Relaxed structures from a DFT study of NH on Se's site in free-standing monolayer 2H-MoSe2

They can include metastable forms and reference structures, such as a clean host or a free molecule. Learned potentials proposed many of the starting structures, and made any amorphous part.

A slab (HMo36NSe71, charge +2), relaxed in r2SCAN+rVV10:
109
Lattice="19.822 0 0 -9.911 17.1663 0 0 0 19" pbc="T T F"
Se 0.029 1.922 7.668
Se 16.467 1.933 7.925
Se 8.257 16.154 7.925
Se 3.331 1.907 7.959
Se 6.625 1.904 7.999
Se 9.909 1.911 8.005
Se 13.19 1.906 7.988
Se -1.652 4.772 7.953
Se 1.666 4.79 7.959
Se 4.965 4.773 7.995
Se 8.263 4.772 8.009
Se 11.558 4.774 8.008
Se 14.855 4.781 7.991
Se -3.305 7.634 8.003
Se 0 7.647 7.982
Se 3.31 7.645 7.999
Se 6.613 7.629 8.008
Se 9.913 7.629 8.015
Se 13.211 7.633 8.009
Se -4.958 10.488 8.012
Se -1.654 10.495 8.005
Se 1.653 10.496 8.003
Se 4.958 10.486 8.005
Se 8.263 10.482 8.008
Se 11.565 10.484 8.009
Se -6.603 13.346 8.003
Se -3.3 13.346 8.006
Se 3.3 13.347 8
Se 6.595 13.329 7.987
Se 9.917 13.334 7.991
Se 0 13.35 8.004
Se -8.254 16.208 7.953
Se -4.939 16.202 7.982
Se -1.646 16.209 8.003
Se 1.647 16.211 8
Se 4.937 16.201 7.962
H 18.132 0.929 9.42
Mo 0.004 0.13 9.544
Mo -1.536 2.796 9.543
Mo 3.3 0.002 9.617
Mo 13.225 0.001 9.647
Mo 1.567 2.81 9.556
Mo 4.957 2.854 9.64
Mo 14.853 2.861 9.63
Mo -3.285 5.706 9.639
Mo 0 5.716 9.616
Mo 3.299 5.726 9.64
Mo -8.263 14.327 9.639
Mo 4.963 14.313 9.647
Mo 8.252 14.291 9.63
Mo 6.6 17.161 9.597
Mo 6.606 -0.001 9.656
Mo 9.913 0.004 9.663
Mo 8.26 2.864 9.666
Mo 11.563 2.863 9.663
Mo 6.605 5.72 9.665
Mo 9.911 5.722 9.672
Mo 13.217 5.724 9.664
Mo -1.648 8.577 9.656
Mo 1.651 8.58 9.655
Mo 4.96 8.581 9.666
Mo 8.26 8.581 9.672
Mo 11.565 8.583 9.673
Mo 14.866 8.576 9.668
Mo -3.306 11.442 9.668
Mo 0.001 11.444 9.664
Mo 3.309 11.442 9.663
Mo 6.61 11.441 9.663
Mo 9.914 11.444 9.664
Mo 13.209 11.446 9.668
Mo -4.957 14.31 9.657
Mo -1.651 14.305 9.664
Mo 1.654 14.306 9.661
N 0.046 1.932 10.409
Se 3.249 1.909 11.249
Se 1.627 4.718 11.248
Se 6.6 1.903 11.313
Se 9.912 1.909 11.325
Se 13.224 1.904 11.309
Se 16.559 1.922 11.252
Se -1.608 4.693 11.257
Se 4.941 4.759 11.307
Se 8.256 4.767 11.329
Se 11.567 4.767 11.327
Se 14.88 4.758 11.303
Se -3.291 7.609 11.311
Se 0.001 7.609 11.305
Se 3.297 7.624 11.313
Se 6.606 7.625 11.329
Se 9.912 7.629 11.332
Se 13.218 7.626 11.331
Se -4.957 10.488 11.327
Se -1.65 10.484 11.322
Se 1.653 10.487 11.32
Se 4.958 10.489 11.325
Se 8.261 10.493 11.327
Se 11.562 10.494 11.331
Se -6.617 13.371 11.312
Se -3.307 13.355 11.322
Se 0.003 13.352 11.323
Se 3.313 13.357 11.314
Se 6.61 13.359 11.31
Se 9.91 13.368 11.303
Se -4.971 16.222 11.306
Se -1.653 16.214 11.32
Se 1.662 16.216 11.315
Se 4.977 16.224 11.299
Se 8.294 16.239 11.252
Se -8.301 16.286 11.257

A slab (HMo36NSe71, charge +2), relaxed in r2SCAN+rVV10:
109
Lattice="19.822 0 0 -9.911 17.1663 0 0 0 19" pbc="T T F"
Se 0.002 1.91 7.581
Se 3.312 1.908 7.751
Se 6.603 1.91 7.802
Se 9.914 1.915 7.815
Se 13.218 1.907 7.802
Se 16.51 1.911 7.751
Se -1.655 4.766 7.75
Se 1.654 4.771 7.75
Se 4.962 4.775 7.795
Se 8.263 4.766 7.817
Se 11.558 4.77 7.817
Se 14.865 4.774 7.795
Se -3.311 7.626 7.803
Se 0.003 7.641 7.786
Se 3.309 7.623 7.803
Se 6.605 7.63 7.818
Se 9.914 7.633 7.823
Se 13.216 7.626 7.817
Se -4.956 10.493 7.817
Se -1.651 10.487 7.809
Se 1.649 10.491 7.809
Se 4.961 10.492 7.816
Se 8.263 10.485 7.817
Se 11.558 10.489 7.817
Se -6.609 13.347 7.803
Se -3.308 13.349 7.808
Se 3.306 13.345 7.808
Se 0.002 13.355 7.811
Se 6.607 13.35 7.803
Se 9.914 13.351 7.796
Se -8.265 16.207 7.751
Se -4.945 16.212 7.784
Se -1.647 16.209 7.809
Se 1.646 16.213 7.808
Se 4.95 16.212 7.781
Se 8.263 16.203 7.751
Mo 3.286 0.002 9.416
Mo 16.536 0.006 9.415
Mo -0.002 0.096 9.354
Mo -1.575 2.812 9.352
Mo 1.58 2.816 9.351
Mo 4.93 2.866 9.445
Mo 14.888 2.865 9.445
Mo -3.283 5.7 9.445
Mo -0.003 5.709 9.417
Mo 3.288 5.697 9.445
Mo -8.265 14.328 9.446
Mo 8.268 14.323 9.446
Mo 6.605 0.002 9.459
Mo 9.909 0.007 9.471
Mo 8.249 2.855 9.473
Mo 11.576 2.86 9.473
Mo 6.607 5.718 9.472
Mo 9.909 5.726 9.481
Mo 13.218 5.713 9.473
Mo -4.954 8.581 9.474
Mo -1.653 8.569 9.46
Mo 1.656 8.574 9.46
Mo 4.949 8.582 9.474
Mo 8.255 8.579 9.482
Mo 11.571 8.584 9.482
Mo -3.297 11.444 9.472
Mo -0.003 11.447 9.47
Mo 3.302 11.438 9.472
Mo 6.618 11.449 9.474
Mo 13.207 11.445 9.474
Mo 9.909 11.457 9.473
Mo -4.964 14.318 9.459
Mo -1.658 14.301 9.469
Mo 1.661 14.306 9.469
Mo 4.959 14.319 9.459
Mo 3.31 17.162 9.458
N 0.005 1.915 10.402
Se 3.216 1.909 11.065
Se 6.573 1.908 11.119
Se 9.914 1.911 11.132
Se 13.248 1.904 11.119
Se 16.604 1.912 11.065
Se -1.607 4.683 11.068
Se 1.607 4.687 11.067
Se 4.934 4.758 11.117
Se 8.254 4.76 11.137
Se 11.567 4.764 11.137
Se 14.893 4.758 11.117
Se -3.294 7.602 11.119
Se 0.003 7.598 11.105
Se 3.292 7.598 11.119
Se 6.596 7.624 11.137
Se 9.914 7.633 11.142
Se 13.224 7.62 11.137
Se -4.953 10.494 11.132
Se -1.648 10.475 11.127
Se 1.647 10.48 11.127
Se 4.958 10.494 11.132
Se 8.263 10.495 11.137
Se 11.558 10.499 11.138
Se -6.621 13.374 11.119
Se -3.317 13.358 11.127
Se 0.003 13.356 11.129
Se 3.316 13.353 11.126
Se 6.619 13.377 11.119
Se 9.913 13.384 11.117
Se -4.983 16.234 11.105
Se -1.658 16.213 11.126
Se 1.657 16.217 11.126
Se 4.987 16.234 11.105
Se -8.312 16.291 11.068
Se 8.31 16.286 11.066
H 0.005 1.916 11.419

A slab (HMo36NSe71), relaxed in r2SCAN+rVV10:
109
Lattice="19.822 0 0 -9.911 17.1663 0 0 0 19" pbc="T T F"
Se 0.003 1.907 7.584
Se 3.309 1.91 7.757
Se 6.604 1.909 7.802
Se 9.911 1.909 7.807
Se 13.218 1.91 7.797
Se 16.516 1.91 7.751
Se -1.655 4.77 7.753
Se 1.657 4.769 7.757
Se 4.957 4.768 7.795
Se 8.258 4.767 7.809
Se 11.563 4.768 7.807
Se 14.866 4.769 7.791
Se -3.304 7.626 7.799
Se 0.001 7.637 7.783
Se 3.305 7.624 7.801
Se 6.607 7.628 7.809
Se 9.911 7.629 7.811
Se 13.215 7.63 7.808
Se -4.957 10.49 7.809
Se -1.653 10.491 7.803
Se 1.654 10.49 7.803
Se 4.958 10.488 7.808
Se 8.26 10.49 7.809
Se 11.563 10.491 7.809
Se -3.304 13.35 7.804
Se 3.305 13.349 7.801
Se 9.912 13.35 7.794
Se -6.61 13.353 7.802
Se 0 13.351 7.803
Se 6.613 13.352 7.799
Se -8.258 16.208 7.758
Se -4.948 16.208 7.785
Se -1.651 16.213 7.803
Se 1.651 16.213 7.801
Se 4.95 16.207 7.78
Se 8.262 16.207 7.754
Mo 3.293 0.007 9.418
Mo 13.224 0.001 9.45
Mo 16.531 0.007 9.412
Mo 0 0.09 9.355
Mo -1.574 2.815 9.351
Mo 1.574 2.815 9.356
Mo 4.932 2.861 9.445
Mo 14.892 2.86 9.439
Mo -3.291 5.701 9.44
Mo -0.001 5.708 9.415
Mo 3.292 5.7 9.444
Mo -8.271 14.325 9.444
Mo 8.272 14.326 9.442
Mo 6.6 0.001 9.455
Mo 9.912 0 9.461
Mo 8.254 2.86 9.464
Mo 11.57 2.86 9.461
Mo 6.602 5.718 9.463
Mo 9.911 5.72 9.467
Mo 13.221 5.718 9.46
Mo -4.951 8.577 9.463
Mo -1.648 8.575 9.453
Mo 1.649 8.574 9.454
Mo 4.952 8.577 9.464
Mo 8.259 8.583 9.468
Mo 11.564 8.583 9.467
Mo -6.609 11.45 9.465
Mo -3.304 11.443 9.463
Mo 0.001 11.441 9.46
Mo 3.305 11.443 9.461
Mo 6.611 11.449 9.463
Mo 9.911 11.451 9.463
Mo -4.96 14.311 9.456
Mo -1.653 14.305 9.461
Mo 1.654 14.305 9.459
Mo 4.962 14.311 9.451
N -0.002 1.907 10.4
Se 3.216 1.912 11.066
Se 6.582 1.908 11.111
Se 9.913 1.907 11.118
Se 13.243 1.908 11.106
Se 16.607 1.911 11.06
Se -1.612 4.69 11.062
Se 1.61 4.689 11.063
Se 4.936 4.757 11.111
Se 8.255 4.765 11.122
Se 11.57 4.764 11.12
Se 14.887 4.756 11.106
Se -3.291 7.605 11.108
Se 0 7.6 11.099
Se 3.291 7.605 11.11
Se 6.603 7.625 11.123
Se 9.912 7.628 11.124
Se 13.221 7.625 11.121
Se -4.954 10.489 11.12
Se -1.65 10.481 11.115
Se 1.652 10.482 11.115
Se 4.956 10.49 11.119
Se 8.26 10.496 11.122
Se 11.563 10.496 11.122
Se -6.621 13.373 11.111
Se -3.309 13.355 11.116
Se 0.002 13.351 11.116
Se 3.312 13.356 11.113
Se 6.622 13.374 11.108
Se 9.91 13.374 11.11
Se -4.98 16.227 11.101
Se -1.657 16.215 11.115
Se 1.661 16.215 11.113
Se 4.982 16.227 11.095
Se -8.307 16.287 11.064
Se 8.306 16.288 11.061
H 0 1.91 11.416

A slab (HMo36NSe71), relaxed in r2SCAN+rVV10:
109
Lattice="19.822 0 0 -9.911 17.1663 0 0 0 19" pbc="T T F"
Se 0.028 1.923 7.667
Se 3.314 1.917 7.937
Se 16.486 1.94 7.922
Se -1.656 4.759 7.942
Se 1.667 4.771 7.936
Se -8.27 16.212 7.944
Se 8.274 16.167 7.924
Se 6.611 1.91 7.992
Se 9.91 1.91 8.01
Se 13.207 1.912 7.993
Se 4.969 4.775 7.981
Se 8.264 4.769 8.011
Se 11.559 4.771 8.014
Se 14.852 4.783 7.985
Se -3.303 7.626 7.996
Se 0.002 7.632 7.977
Se 3.309 7.63 7.991
Se 6.612 7.631 8.011
Se 9.913 7.629 8.02
Se 13.213 7.634 8.014
Se -4.956 10.489 8.014
Se -1.651 10.49 8.006
Se 1.655 10.491 8.005
Se 4.959 10.487 8.011
Se 8.26 10.484 8.014
Se 11.567 10.485 8.015
Se 3.306 13.349 8.006
Se 6.609 13.341 7.994
Se 9.918 13.33 7.985
Se -6.61 13.353 7.997
Se -3.303 13.351 8.007
Se 0.002 13.352 8.009
Se -4.952 16.212 7.978
Se -1.649 16.214 8.005
Se 1.652 16.214 8.006
Se 4.95 16.208 7.971
H 18.144 0.939 9.415
Mo 0.012 0.158 9.537
Mo -1.51 2.793 9.536
Mo 1.542 2.797 9.524
Mo 3.286 0.016 9.604
Mo 6.596 0.005 9.65
Mo 13.232 0.005 9.65
Mo 16.525 0.003 9.6
Mo 4.942 2.869 9.629
Mo 14.871 2.877 9.632
Mo 0.006 5.697 9.602
Mo 3.305 5.705 9.628
Mo 16.523 5.698 9.633
Mo 1.652 8.569 9.649
Mo 8.277 14.299 9.633
Mo 11.544 14.319 9.634
Mo 9.913 0.003 9.664
Mo 8.252 2.86 9.664
Mo 11.568 2.86 9.666
Mo 6.605 5.719 9.661
Mo 9.911 5.72 9.675
Mo 13.218 5.723 9.665
Mo -4.948 8.576 9.667
Mo -1.645 8.569 9.651
Mo 4.952 8.576 9.664
Mo 8.259 8.582 9.675
Mo 11.566 8.583 9.676
Mo -3.303 11.444 9.665
Mo 0.003 11.441 9.663
Mo 3.309 11.442 9.664
Mo 6.61 11.447 9.666
Mo 9.914 11.445 9.666
Mo -6.609 11.452 9.667
Mo -4.964 14.317 9.651
Mo -1.652 14.307 9.663
Mo 1.657 14.307 9.663
Mo 4.969 14.316 9.65
N 0.032 1.927 10.509
Se 3.21 1.925 11.247
Se 1.62 4.677 11.246
Se 6.574 1.91 11.307
Se 9.909 1.908 11.322
Se 13.243 1.911 11.309
Se 16.592 1.931 11.262
Se -1.604 4.674 11.251
Se 4.936 4.756 11.3
Se 8.251 4.764 11.325
Se 11.569 4.765 11.327
Se 14.886 4.761 11.305
Se -3.284 7.596 11.307
Se 0.004 7.584 11.29
Se 3.291 7.597 11.306
Se 6.6 7.622 11.325
Se 9.911 7.628 11.333
Se 13.224 7.626 11.328
Se -4.953 10.49 11.322
Se -1.648 10.476 11.315
Se 1.653 10.476 11.314
Se 4.956 10.486 11.322
Se 8.26 10.495 11.327
Se 11.566 10.498 11.328
Se -6.626 13.383 11.308
Se -3.313 13.36 11.315
Se 0.002 13.352 11.319
Se 3.317 13.359 11.314
Se 6.626 13.373 11.309
Se 9.916 13.37 11.307
Se -4.992 16.238 11.291
Se -1.663 16.22 11.314
Se 1.666 16.22 11.314
Se 4.992 16.232 11.295
Se -8.318 16.3 11.252
Se 8.317 16.263 11.263

A slab (HMo36NSe71, charge +1, net moment 1 μB), relaxed in r2SCAN+rVV10:
109
Lattice="19.822 0 0 -9.911 17.1663 0 0 0 19" pbc="T T F"
Se 0.029 1.923 7.672
Se 3.323 1.912 7.945
Se 16.476 1.936 7.917
Se -1.653 4.768 7.942
Se 1.667 4.781 7.944
Se -8.259 16.21 7.943
Se 8.264 16.16 7.917
Se 6.617 1.907 7.992
Se 9.909 1.911 8.003
Se 13.199 1.91 7.985
Se 4.966 4.773 7.985
Se 8.263 4.771 8.006
Se 11.559 4.773 8.006
Se 14.855 4.782 7.983
Se -3.303 7.629 7.995
Se 0.002 7.64 7.976
Se 3.31 7.636 7.992
Se 6.612 7.63 8.006
Se 9.913 7.629 8.012
Se 13.213 7.633 8.007
Se -4.957 10.489 8.009
Se -1.653 10.492 8.002
Se 1.654 10.492 8
Se 4.959 10.485 8.003
Se 8.262 10.484 8.006
Se 11.566 10.485 8.007
Se -3.302 13.349 8.002
Se 3.303 13.348 7.998
Se 6.603 13.335 7.985
Se 9.918 13.334 7.983
Se -6.606 13.35 7.996
Se 0 13.351 8.002
Se -4.945 16.208 7.976
Se -1.648 16.212 8
Se 1.649 16.213 7.998
Se 4.944 16.205 7.961
H 18.14 0.935 9.415
Mo 0.008 0.135 9.535
Mo -1.53 2.799 9.534
Mo 1.559 2.807 9.538
Mo 3.293 0.009 9.607
Mo 6.601 0.003 9.649
Mo 13.228 0.003 9.642
Mo 16.519 -0.001 9.593
Mo 4.949 2.861 9.632
Mo 14.865 2.868 9.625
Mo -3.29 5.7 9.632
Mo 0.003 5.706 9.606
Mo 3.301 5.715 9.632
Mo -1.646 8.573 9.65
Mo 1.652 8.575 9.649
Mo -8.271 14.326 9.632
Mo 4.966 14.314 9.642
Mo 8.265 14.299 9.626
Mo 9.913 0.004 9.659
Mo 8.256 2.862 9.661
Mo 11.565 2.862 9.659
Mo 6.605 5.72 9.66
Mo 9.911 5.722 9.668
Mo 13.218 5.723 9.659
Mo -4.952 8.575 9.663
Mo 4.956 8.578 9.661
Mo 8.26 8.582 9.669
Mo 11.565 8.583 9.67
Mo -6.611 11.45 9.663
Mo -3.304 11.443 9.662
Mo 0.002 11.442 9.659
Mo 3.309 11.442 9.659
Mo 6.61 11.444 9.659
Mo 9.914 11.445 9.66
Mo -4.961 14.314 9.65
Mo -1.652 14.306 9.659
Mo 1.656 14.307 9.656
N 0.042 1.931 10.455
Se 3.231 1.916 11.247
Se 1.623 4.699 11.247
Se 6.588 1.907 11.307
Se 9.911 1.909 11.319
Se 13.234 1.908 11.303
Se 16.575 1.925 11.253
Se -1.605 4.684 11.252
Se 4.938 4.757 11.302
Se 8.254 4.766 11.323
Se 11.569 4.766 11.322
Se 14.884 4.759 11.299
Se -3.287 7.601 11.305
Se 0.003 7.597 11.294
Se 3.295 7.611 11.307
Se 6.603 7.624 11.323
Se 9.912 7.629 11.328
Se 13.221 7.626 11.324
Se -4.955 10.489 11.32
Se -1.649 10.48 11.314
Se 1.654 10.482 11.313
Se 4.958 10.488 11.319
Se 8.261 10.495 11.322
Se 11.564 10.496 11.325
Se -6.622 13.378 11.306
Se -3.31 13.358 11.314
Se 0.003 13.352 11.316
Se 3.316 13.358 11.309
Se 6.618 13.367 11.304
Se 9.913 13.37 11.3
Se -4.981 16.23 11.295
Se -1.657 16.217 11.313
Se 1.665 16.218 11.309
Se 4.985 16.229 11.291
Se -8.308 16.294 11.252
Se 8.304 16.251 11.254

A slab (HMo36NSe71, charge +1, net moment 1 μB), relaxed in r2SCAN+rVV10:
109
Lattice="19.822 0 0 -9.911 17.1663 0 0 0 19" pbc="T T F"
Se 0.001 1.909 7.583
Se 3.311 1.91 7.754
Se 6.606 1.91 7.808
Se 9.912 1.913 7.821
Se 13.217 1.909 7.808
Se 16.511 1.911 7.755
Se -1.656 4.769 7.754
Se 1.657 4.771 7.754
Se 4.961 4.773 7.8
Se 8.262 4.768 7.823
Se 11.56 4.769 7.823
Se 14.863 4.773 7.8
Se -3.308 7.626 7.808
Se 0.001 7.64 7.789
Se 3.309 7.625 7.808
Se 6.608 7.629 7.823
Se 9.912 7.631 7.829
Se 13.215 7.628 7.824
Se -4.957 10.491 7.822
Se -1.652 10.49 7.814
Se 1.652 10.491 7.814
Se 4.959 10.491 7.822
Se 8.262 10.487 7.823
Se 11.56 10.488 7.823
Se -6.609 13.348 7.808
Se -3.305 13.348 7.814
Se 3.306 13.347 7.814
Se 6.609 13.349 7.809
Se 9.912 13.348 7.8
Se 0.001 13.353 7.817
Se -8.262 16.206 7.754
Se -4.946 16.21 7.788
Se -1.648 16.212 7.814
Se 1.648 16.213 7.814
Se 4.948 16.209 7.787
Se 8.262 16.204 7.755
Mo 3.289 0.005 9.417
Mo 16.534 0.006 9.417
Mo 0 0.093 9.354
Mo -1.575 2.814 9.353
Mo 1.577 2.815 9.353
Mo 4.931 2.863 9.448
Mo 14.89 2.863 9.448
Mo -3.287 5.7 9.448
Mo 0 5.708 9.418
Mo 3.289 5.699 9.448
Mo -8.268 14.327 9.448
Mo 8.27 14.325 9.449
Mo 6.601 0.001 9.462
Mo 9.911 0.004 9.475
Mo 13.223 -0.001 9.463
Mo 8.251 2.858 9.477
Mo 11.573 2.86 9.478
Mo 6.604 5.717 9.476
Mo 9.911 5.723 9.486
Mo 13.219 5.716 9.477
Mo -4.952 8.579 9.478
Mo -1.651 8.572 9.463
Mo 1.653 8.573 9.463
Mo 4.951 8.579 9.478
Mo 8.257 8.582 9.486
Mo 11.567 8.583 9.486
Mo -3.301 11.443 9.476
Mo -0.001 11.444 9.474
Mo 3.303 11.441 9.476
Mo 6.614 11.449 9.478
Mo 13.209 11.448 9.478
Mo 9.911 11.454 9.477
Mo -4.962 14.315 9.462
Mo -1.656 14.304 9.473
Mo 1.658 14.305 9.473
Mo 4.961 14.315 9.463
N 0.002 1.911 10.401
Se 3.215 1.91 11.066
Se 6.575 1.908 11.12
Se 9.912 1.909 11.135
Se 13.247 1.906 11.121
Se 16.608 1.911 11.066
Se -1.608 4.685 11.068
Se 1.608 4.686 11.067
Se 4.932 4.756 11.118
Se 8.253 4.762 11.139
Se 11.569 4.764 11.139
Se 14.892 4.756 11.119
Se -3.291 7.601 11.121
Se 0.001 7.596 11.106
Se 3.291 7.6 11.121
Se 6.598 7.623 11.139
Se 9.912 7.631 11.145
Se 13.224 7.622 11.14
Se -4.954 10.492 11.135
Se -1.649 10.478 11.129
Se 1.649 10.479 11.129
Se 4.957 10.492 11.135
Se 8.262 10.498 11.14
Se 11.56 10.499 11.14
Se -6.622 13.376 11.12
Se -3.315 13.357 11.129
Se 0.001 13.354 11.131
Se 3.315 13.356 11.129
Se 6.622 13.377 11.12
Se 9.912 13.382 11.119
Se -4.984 16.232 11.106
Se -1.66 16.215 11.128
Se 1.66 16.217 11.128
Se 4.987 16.232 11.107
Se -8.31 16.29 11.067
Se 8.31 16.289 11.067
H 0.002 1.912 11.417

A slab (HMo36NSe71), relaxed in HSE06:
109
Lattice="19.6876 0 0 -9.8438 17.05 0 0 0 19" pbc="T T F"
Se 0.001 1.894 7.595
Se 3.286 1.898 7.761
Se 6.562 1.898 7.811
Se 9.844 1.897 7.822
Se 13.126 1.898 7.81
Se 16.402 1.898 7.76
Se -1.646 4.738 7.76
Se 1.646 4.738 7.761
Se 4.926 4.738 7.803
Se 8.205 4.737 7.824
Se 11.484 4.737 7.823
Se 14.762 4.738 7.802
Se -3.283 7.575 7.81
Se 0 7.588 7.791
Se 3.284 7.575 7.811
Se 6.564 7.578 7.824
Se 9.844 7.578 7.829
Se 13.124 7.578 7.824
Se -4.924 10.418 7.822
Se -1.642 10.42 7.816
Se 1.643 10.42 7.816
Se 4.925 10.417 7.822
Se 8.204 10.417 7.824
Se 11.484 10.418 7.824
Se -6.566 13.26 7.811
Se -3.281 13.258 7.816
Se 0 13.261 7.818
Se 3.281 13.258 7.815
Se 6.567 13.26 7.81
Se 9.844 13.256 7.803
Se -8.203 16.097 7.761
Se -4.913 16.097 7.792
Se -1.638 16.103 7.816
Se 1.638 16.103 7.815
Se 4.913 16.097 7.791
Se 8.205 16.097 7.761
Mo 3.271 0.007 9.415
Mo 16.418 0.006 9.414
Mo 0.001 0.089 9.354
Mo -1.563 2.797 9.353
Mo 1.564 2.797 9.354
Mo 4.898 2.842 9.443
Mo 14.79 2.842 9.442
Mo -3.27 5.662 9.442
Mo 0 5.67 9.415
Mo 3.27 5.662 9.443
Mo -8.215 14.228 9.443
Mo 8.216 14.228 9.443
Mo 6.554 0.002 9.456
Mo 9.844 0.001 9.467
Mo 13.134 0.001 9.455
Mo 8.197 2.841 9.469
Mo 11.491 2.841 9.469
Mo 6.557 5.679 9.468
Mo 9.844 5.682 9.476
Mo 13.131 5.68 9.468
Mo -4.918 8.519 9.469
Mo -1.638 8.516 9.456
Mo 1.638 8.516 9.456
Mo 4.919 8.519 9.47
Mo 8.203 8.525 9.477
Mo 11.486 8.525 9.477
Mo -6.565 11.372 9.47
Mo -3.282 11.365 9.468
Mo 0 11.364 9.466
Mo 3.283 11.366 9.468
Mo 6.566 11.372 9.469
Mo 9.844 11.373 9.469
Mo -4.927 14.215 9.456
Mo -1.642 14.209 9.466
Mo 1.643 14.209 9.465
Mo 4.928 14.214 9.456
N 0 1.894 10.393
Se 3.196 1.898 11.055
Se 6.534 1.896 11.105
Se 9.844 1.894 11.117
Se 13.155 1.896 11.104
Se 16.492 1.897 11.054
Se -1.601 4.66 11.055
Se 1.6 4.66 11.055
Se 4.9 4.723 11.104
Se 8.196 4.732 11.122
Se 11.492 4.732 11.121
Se 14.788 4.723 11.103
Se 0 7.546 11.092
Se -3.268 7.551 11.104
Se 3.268 7.552 11.105
Se 6.556 7.573 11.122
Se 9.844 7.577 11.127
Se 13.132 7.573 11.122
Se -4.922 10.419 11.118
Se -1.64 10.409 11.112
Se 1.64 10.409 11.112
Se 4.923 10.419 11.118
Se 8.204 10.427 11.122
Se 11.484 10.427 11.122
Se -6.578 13.285 11.105
Se -3.289 13.266 11.112
Se 0.001 13.261 11.115
Se 3.29 13.266 11.112
Se 6.578 13.285 11.104
Se 9.844 13.287 11.104
Se -4.948 16.118 11.093
Se -1.649 16.107 11.112
Se 1.65 16.107 11.111
Se 4.949 16.118 11.092
Se -8.248 16.176 11.055
Se 8.249 16.175 11.054
H -0.002 1.894 11.405

A slab (HMo36NSe71, charge -1, net moment 1 μB), relaxed in r2SCAN+rVV10:
109
Lattice="19.822 0 0 -9.911 17.1663 0 0 0 19" pbc="T T F"
Se 0.002 1.907 7.585
Se 3.312 1.91 7.765
Se 6.61 1.91 7.824
Se 9.912 1.91 7.838
Se 13.214 1.91 7.823
Se 16.512 1.91 7.763
Se -1.659 4.774 7.763
Se 1.66 4.773 7.765
Se 4.962 4.771 7.817
Se 8.261 4.769 7.842
Se 11.561 4.769 7.841
Se 14.861 4.772 7.815
Se -3.306 7.629 7.821
Se 0.001 7.643 7.801
Se 3.307 7.628 7.824
Se 6.61 7.629 7.842
Se 9.911 7.629 7.847
Se 13.212 7.63 7.84
Se -4.957 10.489 7.838
Se -1.653 10.493 7.829
Se 1.655 10.492 7.83
Se 4.959 10.489 7.838
Se 8.259 10.487 7.841
Se 11.564 10.487 7.841
Se -6.608 13.348 7.823
Se -3.301 13.348 7.83
Se 3.303 13.348 7.83
Se 6.611 13.348 7.822
Se 9.912 13.344 7.814
Se 0.001 13.352 7.832
Se -8.256 16.202 7.767
Se -4.943 16.206 7.802
Se -1.648 16.213 7.83
Se 1.65 16.212 7.83
Se 4.946 16.206 7.801
Se 8.259 16.203 7.765
Mo 3.292 0.007 9.425
Mo 16.532 0.008 9.424
Mo 0.001 0.092 9.356
Mo -1.573 2.816 9.354
Mo 1.574 2.815 9.357
Mo 0 5.708 9.424
Mo 6.599 0.001 9.474
Mo 9.912 0.001 9.489
Mo 13.225 0.002 9.473
Mo 4.931 2.858 9.459
Mo 8.254 2.859 9.491
Mo 11.57 2.859 9.49
Mo 14.892 2.859 9.457
Mo -3.29 5.703 9.456
Mo 3.289 5.701 9.458
Mo 6.602 5.717 9.49
Mo 9.912 5.721 9.5
Mo 13.221 5.718 9.489
Mo -4.95 8.577 9.49
Mo -1.649 8.575 9.473
Mo 1.65 8.574 9.473
Mo 4.952 8.577 9.491
Mo 8.259 8.583 9.5
Mo 11.564 8.583 9.5
Mo -3.303 11.444 9.488
Mo 0.001 11.443 9.485
Mo 3.306 11.444 9.488
Mo -6.609 11.451 9.49
Mo 6.611 11.45 9.491
Mo 9.911 11.451 9.489
Mo -8.269 14.323 9.457
Mo -4.96 14.31 9.474
Mo -1.652 14.306 9.486
Mo 1.654 14.306 9.486
Mo 4.963 14.311 9.473
Mo 8.272 14.325 9.457
N -0.001 1.908 10.399
Se 3.209 1.91 11.07
Se 6.577 1.907 11.128
Se 9.913 1.907 11.145
Se 13.247 1.908 11.127
Se 16.615 1.911 11.068
Se -1.61 4.686 11.067
Se 1.608 4.684 11.069
Se 4.93 4.754 11.124
Se 8.251 4.763 11.149
Se 11.573 4.763 11.148
Se 14.894 4.755 11.123
Se -3.287 7.601 11.127
Se 0 7.595 11.111
Se 3.288 7.601 11.128
Se 6.6 7.623 11.149
Se 13.223 7.624 11.148
Se -4.954 10.491 11.143
Se -1.65 10.479 11.136
Se 1.652 10.479 11.136
Se 4.956 10.491 11.144
Se 8.26 10.499 11.149
Se 11.564 10.499 11.148
Se -6.623 13.378 11.128
Se -3.311 13.357 11.137
Se 0.001 13.352 11.14
Se 3.313 13.358 11.136
Se 6.625 13.378 11.128
Se 9.912 13.381 11.125
Se -4.986 16.23 11.112
Se -1.661 16.216 11.137
Se 1.664 16.216 11.136
Se 4.989 16.231 11.111
Se -8.308 16.289 11.067
Se 8.311 16.291 11.067
Se 9.912 7.629 11.156
H -0.003 1.906 11.415
